Relaxed structures: I4/mcm KN3(112) on I-42m Ag2ZnSnS4(001)

2 cells of KN3(112) on 3 of Ag2ZnSnS4(001), with [11-1] along [100]; the film is strained by −0.9% and −4.6% in the plane and +2.1% along its normal. The learned potential PET-MAD placed the film on the substrate, for up to three pairs of terminations. DFT then relaxed up to 6 Å on each side of the interface, with the rest of the substrate held and the rest of the film rigid, and the same atoms of each slab alone.

The interface (24 Ag, 28 K, 84 N, 48 S, 12 Sn and 12 Zn atoms), relaxed in r2SCAN+rVV10:
208
Lattice="5.4507 0 0 0 16.352 0 0 0 56" pbc="T T F"
Ag 2.716 0.005 7.052
Ag 2.716 5.455 7.052
Ag 2.716 10.906 7.052
S 1.13 1.625 7.463
S 4.308 3.839 7.458
S 1.13 7.076 7.463
S 4.308 9.29 7.458
S 1.13 12.526 7.463
S 4.308 14.74 7.458
Zn 2.724 2.728 8.85
Zn 2.724 8.178 8.85
Zn 2.724 13.629 8.85
Sn 5.448 0.004 8.909
Sn 5.448 5.455 8.909
Sn 5.448 10.905 8.909
S 4.025 1.396 10.298
S 1.421 4.066 10.297
S 4.025 6.847 10.298
S 1.421 9.516 10.297
S 4.025 12.297 10.298
S 1.421 14.967 10.297
Ag 2.725 0 11.939
Ag 0 2.725 11.939
Ag 2.725 5.451 11.939
Ag 0 8.176 11.939
Ag 2.725 10.901 11.939
Ag 0 13.627 11.939
S 1.328 1.328 13.579
S 4.122 4.122 13.579
S 1.328 6.779 13.579
S 4.122 9.573 13.579
S 1.328 12.23 13.579
S 4.122 15.024 13.579
Zn 0 0 14.977
Sn 2.725 2.725 14.977
Zn 0 5.451 14.977
Sn 2.725 8.176 14.977
Zn 0 10.901 14.977
Sn 2.725 13.627 14.977
S 4.122 1.328 16.376
S 1.328 4.122 16.376
S 4.122 6.779 16.376
S 1.328 9.573 16.376
S 4.122 12.23 16.376
S 1.328 15.024 16.376
Ag 2.725 0 18.015
Ag 0 2.725 18.015
Ag 2.725 5.451 18.015
Ag 0 8.176 18.015
Ag 2.725 10.901 18.015
Ag 0 13.627 18.015
S 1.397 1.397 19.654
S 4.054 4.054 19.654
S 1.397 6.848 19.654
S 4.054 9.504 19.654
S 1.397 12.298 19.654
S 4.054 14.955 19.654
Sn 0 0 21.053
Zn 2.725 2.725 21.053
Sn 0 5.451 21.053
Zn 2.725 8.176 21.053
Sn 0 10.901 21.053
Zn 2.725 13.627 21.053
S 4.054 1.397 22.452
S 1.397 4.054 22.452
S 4.054 6.848 22.452
S 1.397 9.504 22.452
S 4.054 12.298 22.452
S 1.397 14.955 22.452
Ag 2.725 0 24.091
Ag 0 2.725 24.091
Ag 2.725 5.451 24.091
Ag 0 8.176 24.091
Ag 2.725 10.901 24.091
Ag 0 13.627 24.091
S 4.137 4.087 25.739
S 1.286 6.772 25.72
S 4.151 9.563 25.714
S 1.287 12.233 25.72
S 1.299 1.33 25.767
S 4.16 15.043 25.755
Sn 2.724 8.17 27.078
Sn 2.713 13.631 27.085
Zn 5.441 0.033 27.232
Sn 2.721 2.718 27.151
Zn 0.001 5.414 27.167
Zn 0.016 10.876 27.162
S 3.853 6.567 28.498
S 3.868 12.007 28.466
S 3.93 1.207 28.631
S 1.554 4.308 28.557
S 1.551 9.721 28.559
S 1.566 15.194 28.574
Ag 0.099 7.99 29.278
Ag 5.357 13.685 29.264
Ag 5.345 2.925 29.578
N 4.692 4.965 31.181
N 4.689 13.335 31.529
K 2.952 7.068 31.648
K 2.926 11.256 31.617
K 2.846 3.063 31.736
N 0.201 8.071 31.727
K 2.911 15.367 31.666
N 0.164 0.984 31.915
N 0.163 2.167 31.853
N 0.175 5.053 31.884
N 0.186 9.245 31.898
N 0.172 10.403 32.044
N 0.163 16.17 31.972
N 0.241 13.311 32.138
N 1.123 5.125 32.579
N 1.252 13.288 32.733
N 2.726 9.189 33.616
N 2.676 1.027 33.69
N 3.562 9.192 34.443
N 3.536 1.032 34.492
N 3.52 3.938 34.52
N 3.537 5.114 34.502
N 3.554 6.289 34.482
K 0.832 7.184 34.518
K 0.804 3.07 34.566
K 0.876 11.231 34.622
N 3.577 12.119 34.569
N 3.569 13.294 34.573
N 3.562 14.47 34.574
K 0.848 15.346 34.613
N 4.392 1.038 35.294
N 4.394 9.193 35.272
N 0.475 5.121 36.535
N 0.475 13.297 36.535
N 1.378 1.034 37.294
N 1.374 2.201 37.306
K 4.101 3.075 37.292
N 1.378 5.122 37.295
K 4.107 7.167 37.297
N 1.382 8.043 37.282
N 1.378 9.21 37.294
N 1.374 10.377 37.306
K 4.101 11.251 37.292
N 1.378 13.298 37.295
K 4.107 15.343 37.297
N 1.382 16.219 37.282
N 2.281 5.122 38.055
N 2.281 13.298 38.055
N 3.779 1.033 39.279
N 3.779 9.209 39.279
N 4.681 1.034 40.039
K 1.96 3.079 40.041
N 4.685 3.955 40.025
N 4.682 5.122 40.038
K 1.954 7.163 40.036
N 4.681 9.21 40.039
K 1.96 11.255 40.041
N 4.685 12.131 40.025
N 4.682 13.298 40.038
K 1.954 15.339 40.036
N 4.678 6.289 40.05
N 4.678 14.465 40.05
N 0.134 1.034 40.799
N 0.134 9.21 40.799
N 1.632 5.121 42.022
N 1.632 13.297 42.022
N 2.535 1.034 42.782
N 2.531 2.201 42.794
K 5.258 3.075 42.78
N 2.534 5.122 42.783
K 5.263 7.167 42.785
N 2.538 8.043 42.769
N 2.535 9.21 42.782
N 2.531 10.377 42.794
K 5.258 11.251 42.78
N 2.534 13.298 42.783
K 5.263 15.343 42.785
N 2.538 16.219 42.769
N 3.437 5.122 43.542
N 3.437 13.298 43.542
N 4.932 1.037 44.787
N 4.932 9.213 44.787
K 3.073 3.088 45.546
N 0.348 3.948 45.545
K 3.069 7.163 45.537
K 3.073 11.264 45.546
N 0.348 12.124 45.545
K 3.069 15.339 45.537
N 0.333 1.038 45.593
N 0.348 5.123 45.552
N 0.346 6.297 45.552
N 0.333 9.214 45.593
N 0.348 13.299 45.552
N 0.346 14.473 45.552
N 1.186 1.038 46.401
N 1.186 9.213 46.401
N 2.704 5.127 47.565
N 2.704 13.303 47.565
N 3.632 1.04 48.238
N 3.667 5.128 48.248
N 3.631 8.041 48.227
N 3.632 9.216 48.238
N 3.667 13.304 48.248
N 3.631 16.217 48.227
N 3.631 2.216 48.253
K 0.891 3.137 48.284
K 0.894 7.114 48.282
N 3.631 10.392 48.253
K 0.891 11.313 48.284
K 0.894 15.29 48.282
N 4.616 5.128 48.924
N 4.616 13.304 48.924

The strained slab of I4/mcm KN3(112) alone (28 K and 84 N atoms), relaxed in r2SCAN+rVV10:
112
Lattice="5.4507 0 0 0 16.352 0 0 0 32" pbc="T T F"
N 4.681 5.119 7.121
N 4.681 13.294 7.121
N 0.214 1.032 7.819
N 0.216 2.208 7.819
K 2.966 3.118 7.759
N 0.18 5.119 7.799
K 2.968 7.12 7.761
N 0.216 8.031 7.817
N 0.214 9.208 7.819
N 0.216 10.384 7.819
K 2.966 11.294 7.759
N 0.18 13.295 7.799
K 2.968 15.296 7.761
N 0.216 16.207 7.817
N 1.143 5.119 8.485
N 1.143 13.295 8.485
N 2.679 1.032 9.662
N 2.679 9.208 9.662
N 3.54 1.032 10.464
K 0.799 3.082 10.5
N 3.518 3.945 10.504
N 3.518 5.12 10.504
N 3.518 6.295 10.505
K 0.798 7.159 10.496
N 3.54 9.208 10.464
K 0.799 11.258 10.5
N 3.518 12.12 10.504
N 3.518 13.296 10.504
N 3.518 14.472 10.505
K 0.798 15.335 10.496
N 4.397 1.033 11.265
N 4.397 9.209 11.265
N 0.443 5.122 12.494
N 0.443 13.298 12.494
N 1.349 8.044 13.241
N 1.349 16.22 13.241
N 1.345 1.035 13.254
N 1.342 2.202 13.266
K 4.068 3.076 13.252
N 1.345 5.123 13.255
K 4.074 7.168 13.256
N 1.345 9.211 13.254
N 1.342 10.378 13.266
K 4.068 11.252 13.252
N 1.345 13.299 13.255
K 4.074 15.344 13.256
N 2.248 5.123 14.014
N 2.248 13.299 14.014
N 3.746 1.034 15.238
N 3.746 9.21 15.238
N 4.649 1.035 15.998
K 1.927 3.08 16
N 4.653 3.956 15.985
N 4.649 5.123 15.997
N 4.645 6.29 16.01
K 1.921 7.164 15.996
N 4.649 9.211 15.998
K 1.927 11.256 16
N 4.653 12.132 15.985
N 4.649 13.299 15.997
N 4.645 14.466 16.01
K 1.921 15.34 15.996
N 0.101 1.035 16.758
N 0.101 9.211 16.758
N 1.599 5.122 17.982
N 1.599 13.298 17.982
N 2.502 1.035 18.741
K 5.225 3.076 18.739
N 2.502 5.123 18.742
K 5.231 7.168 18.744
N 2.505 8.044 18.729
N 2.502 9.211 18.741
K 5.225 11.252 18.739
N 2.502 13.299 18.742
K 5.231 15.344 18.744
N 2.505 16.22 18.729
N 2.498 2.202 18.754
N 2.498 10.378 18.754
N 3.405 5.123 19.502
N 3.405 13.299 19.502
N 4.899 1.038 20.746
N 4.899 9.214 20.746
K 3.04 3.09 21.505
N 0.315 3.95 21.505
N 0.315 5.124 21.511
N 0.313 6.298 21.511
K 3.036 7.164 21.496
K 3.04 11.266 21.505
N 0.315 12.126 21.505
N 0.315 13.3 21.511
N 0.313 14.474 21.511
K 3.036 15.34 21.496
N 0.3 1.04 21.553
N 0.3 9.216 21.553
N 1.153 1.039 22.361
N 1.153 9.215 22.361
N 2.671 5.128 23.525
N 2.671 13.304 23.525
N 3.599 1.042 24.197
N 3.598 2.217 24.212
K 0.859 3.138 24.243
N 3.635 5.13 24.207
K 0.861 7.115 24.241
N 3.598 8.042 24.187
N 3.599 9.218 24.197
N 3.598 10.393 24.212
K 0.859 11.314 24.243
N 3.635 13.306 24.207
K 0.861 15.291 24.241
N 3.598 16.218 24.187
N 4.583 5.13 24.884
N 4.583 13.306 24.884
